Relaxed surfaces of Cu12NiGa3 (P4/mmm)

Miller indices refer to the conventional cell with roughly a = 3.6 Å, c = 14.6 Å. A slab's termination, or an adsorbate's site, needn't be the most stable one. Unless it was free, the lattice is the bulk crystal's, which may come from another functional.

A (114) slab (48 Cu, 12 Ga and 4 Ni atoms), relaxed in RPBE:
64
Lattice="5.2251 0 0 0 18.2913 0 0 0 20.6424" pbc="T T F"
Ga 0 3.08 6.823
Ga 0 12.232 6.925
Ga 2.613 7.653 7.034
Cu 1.296 0.793 7.075
Cu 3.929 0.793 7.075
Cu 2.613 3.103 7.074
Cu 1.302 5.375 7.115
Cu 3.923 5.375 7.115
Cu 1.288 9.926 7.149
Cu 3.937 9.926 7.149
Cu 2.613 12.234 7.129
Cu 0 16.788 7.14
Cu 2.613 16.782 7.127
Cu 1.306 14.507 7.163
Cu 3.919 14.507 7.163
Ni 0 7.631 7.299
Cu 0 1.62 9.225
Ga 2.613 1.568 9.173
Cu 1.305 3.873 9.227
Cu 3.92 3.873 9.227
Cu 2.613 15.283 9.236
Cu 1.302 17.57 9.199
Cu 3.923 17.57 9.199
Ga 0 6.148 9.278
Ni 2.613 6.152 9.269
Cu 1.32 8.455 9.305
Cu 3.905 8.455 9.305
Cu 0 10.732 9.298
Ga 2.613 10.78 9.282
Cu 1.293 13.031 9.307
Cu 3.932 13.031 9.307
Cu 0 15.286 9.255
Cu 2.613 0.096 11.345
Cu 1.293 2.374 11.338
Cu 3.932 2.374 11.338
Cu 1.32 16.089 11.336
Cu 3.905 16.089 11.336
Ga 0 0.048 11.36
Ni 0 4.676 11.373
Ga 2.613 4.68 11.364
Cu 1.307 6.956 11.415
Cu 3.918 6.956 11.415
Cu 2.613 9.209 11.417
Cu 1.31 11.55 11.444
Cu 3.915 11.55 11.444
Cu 0 13.836 11.406
Cu 2.613 13.834 11.387
Ga 0 9.26 11.47
Ni 2.613 3.197 13.343
Cu 1.325 0.903 13.494
Cu 3.9 0.903 13.494
Cu 1.31 5.454 13.527
Cu 3.915 5.454 13.527
Cu 0 12.338 13.516
Cu 2.613 12.332 13.502
Cu 1.307 14.613 13.48
Cu 3.918 14.613 13.48
Cu 0 16.885 13.513
Ga 0 3.175 13.609
Cu 0 7.725 13.569
Cu 1.316 10.036 13.568
Cu 3.909 10.036 13.568
Ga 2.613 16.888 13.718
Ga 2.613 7.749 13.82

A (114) slab with H added as an adsorbate (48 Cu, 12 Ga, 1 H and 4 Ni atoms), relaxed in RPBE with the first 32 atoms held:
65
Lattice="5.2251 0 0 0 18.2913 0 0 0 20.6424" pbc="T T F"
Ga 0 3.08 5.573
Ga 0 12.232 5.675
Cu 1.296 0.793 5.825
Cu 3.929 0.793 5.825
Cu 2.613 3.103 5.824
Ga 2.613 7.653 5.784
Cu 1.302 5.375 5.865
Cu 3.923 5.375 5.865
Cu 1.288 9.926 5.899
Cu 3.937 9.926 5.899
Cu 2.613 12.234 5.879
Cu 1.306 14.507 5.913
Cu 3.919 14.507 5.913
Cu 0 16.788 5.89
Cu 2.613 16.782 5.877
Ni 0 7.631 6.049
Ga 2.613 1.568 7.923
Cu 1.302 17.57 7.949
Cu 3.923 17.57 7.949
Cu 0 1.62 7.975
Cu 1.305 3.873 7.977
Cu 3.92 3.873 7.977
Ga 0 6.148 8.028
Ni 2.613 6.152 8.019
Cu 0 10.732 8.048
Ga 2.613 10.78 8.032
Cu 0 15.286 8.005
Cu 2.613 15.283 7.986
Cu 1.32 8.455 8.055
Cu 3.905 8.455 8.055
Cu 1.293 13.031 8.057
Cu 3.932 13.031 8.057
Ga 0 0.031 10.112
Cu 2.613 0.077 10.1
Cu 1.306 2.37 10.1
Cu 3.919 2.37 10.1
Ga 2.613 4.672 10.1
Cu 2.613 13.83 10.136
Cu 1.32 16.08 10.086
Cu 3.905 16.08 10.086
Ni 0 4.665 10.154
Cu 1.313 6.94 10.193
Cu 3.912 6.94 10.193
Cu 2.613 9.215 10.162
Ga 0 9.252 10.232
Cu 1.308 11.555 10.199
Cu 3.917 11.555 10.199
Cu 0 13.84 10.156
Cu 1.329 0.883 12.244
Cu 3.896 0.883 12.244
Ni 2.613 3.223 12.151
Cu 1.308 14.605 12.237
Cu 3.917 14.605 12.237
Ga 0 3.134 12.31
Cu 1.304 5.452 12.329
Cu 3.921 5.452 12.329
Cu 0 7.709 12.344
Cu 1.31 10.05 12.318
Cu 3.915 10.05 12.318
Cu 0 12.345 12.272
Cu 2.613 12.336 12.26
Cu 0 16.876 12.276
Ga 2.613 16.868 12.474
Ga 2.613 7.803 12.563
H 2.613 4.543 13.156

A (114) slab with H added as an adsorbate (48 Cu, 12 Ga, 1 H and 4 Ni atoms), relaxed in RPBE with the first 32 atoms held:
65
Lattice="5.2251 0 0 0 18.2913 0 0 0 20.6424" pbc="T T F"
Ga 0 3.08 5.573
Ga 0 12.232 5.675
Cu 1.296 0.793 5.825
Cu 3.929 0.793 5.825
Cu 2.613 3.103 5.824
Ga 2.613 7.653 5.784
Cu 1.302 5.375 5.865
Cu 3.923 5.375 5.865
Cu 1.288 9.926 5.899
Cu 3.937 9.926 5.899
Cu 2.613 12.234 5.879
Cu 1.306 14.507 5.913
Cu 3.919 14.507 5.913
Cu 0 16.788 5.89
Cu 2.613 16.782 5.877
Ni 0 7.631 6.049
Ga 2.613 1.568 7.923
Cu 1.302 17.57 7.949
Cu 3.923 17.57 7.949
Cu 0 1.62 7.975
Cu 1.305 3.873 7.977
Cu 3.92 3.873 7.977
Ga 0 6.148 8.028
Ni 2.613 6.152 8.019
Cu 0 10.732 8.048
Ga 2.613 10.78 8.032
Cu 0 15.286 8.005
Cu 2.613 15.283 7.986
Cu 1.32 8.455 8.055
Cu 3.905 8.455 8.055
Cu 1.293 13.031 8.057
Cu 3.932 13.031 8.057
Cu 2.612 0.077 10.105
Cu 1.295 2.369 10.086
Cu 3.93 2.369 10.086
Ni 0 4.673 10.126
Ga 2.612 4.664 10.134
Cu 2.613 13.829 10.136
Cu 1.314 16.08 10.083
Cu 3.91 16.08 10.083
Ga 0 0.05 10.166
Cu 1.307 6.953 10.171
Cu 3.918 6.953 10.171
Cu 2.612 9.205 10.173
Ga 0 9.262 10.235
Cu 1.312 11.548 10.201
Cu 3.913 11.548 10.201
Cu 0 13.83 10.154
Ni 2.612 3.171 12.168
Cu 1.303 14.594 12.231
Cu 3.922 14.594 12.231
Cu 1.317 0.898 12.306
Cu 3.908 0.898 12.306
Ga 0 3.22 12.337
Cu 1.316 5.463 12.283
Cu 3.909 5.463 12.283
Cu 5.224 7.719 12.335
Cu 1.317 10.032 12.327
Cu 3.907 10.032 12.327
Cu 0 12.329 12.273
Cu 2.613 12.325 12.263
Cu 0 16.885 12.291
Ga 2.612 16.838 12.446
Ga 2.611 7.752 12.594
H 2.612 1.809 13.119

A (114) slab with CH3 added as an adsorbate (1 C, 48 Cu, 12 Ga, 3 H and 4 Ni atoms), relaxed in RPBE with the first 32 atoms held:
68
Lattice="5.2251 0 0 0 18.2913 0 0 0 20.6424" pbc="T T F"
Ga 0 3.08 5.573
Ga 0 12.232 5.675
Cu 1.296 0.793 5.825
Cu 3.929 0.793 5.825
Cu 2.613 3.103 5.824
Ga 2.613 7.653 5.784
Cu 1.302 5.375 5.865
Cu 3.923 5.375 5.865
Cu 1.288 9.926 5.899
Cu 3.937 9.926 5.899
Cu 2.613 12.234 5.879
Cu 1.306 14.507 5.913
Cu 3.919 14.507 5.913
Cu 0 16.788 5.89
Cu 2.613 16.782 5.877
Ni 0 7.631 6.049
Ga 2.613 1.568 7.923
Cu 1.302 17.57 7.949
Cu 3.923 17.57 7.949
Cu 0 1.62 7.975
Cu 1.305 3.873 7.977
Cu 3.92 3.873 7.977
Ga 0 6.148 8.028
Ni 2.613 6.152 8.019
Cu 0 10.732 8.048
Ga 2.613 10.78 8.032
Cu 0 15.286 8.005
Cu 2.613 15.283 7.986
Cu 1.32 8.455 8.055
Cu 3.905 8.455 8.055
Cu 1.293 13.031 8.057
Cu 3.932 13.031 8.057
Ga 0 0.026 10.105
Cu 2.613 0.068 10.096
Cu 1.322 2.365 10.097
Cu 3.903 2.365 10.097
Ga 2.612 4.661 10.115
Cu 2.613 13.83 10.134
Cu 1.32 16.077 10.085
Cu 3.905 16.077 10.085
Ni 0 4.67 10.159
Cu 1.315 6.937 10.196
Cu 3.909 6.937 10.198
Cu 2.613 9.221 10.152
Ga 0.001 9.254 10.225
Cu 1.308 11.558 10.195
Cu 3.919 11.557 10.195
Cu 0 13.839 10.155
Cu 1.329 0.861 12.235
Cu 3.898 0.861 12.236
Ga 0 3.102 12.216
Ni 2.613 3.238 12.207
Cu 1.309 14.601 12.236
Cu 3.917 14.602 12.236
Cu 1.319 5.438 12.318
Cu 3.908 5.437 12.319
Cu 0.001 7.712 12.334
Cu 1.308 10.059 12.312
Cu 3.919 10.059 12.313
Cu 0.001 12.346 12.271
Cu 2.613 12.336 12.258
Cu 0 16.866 12.275
Ga 2.613 7.824 12.511
Ga 2.613 16.856 12.477
C 2.615 4.463 13.984
H 2.614 3.417 14.351
H 1.734 4.951 14.441
H 3.496 4.95 14.442
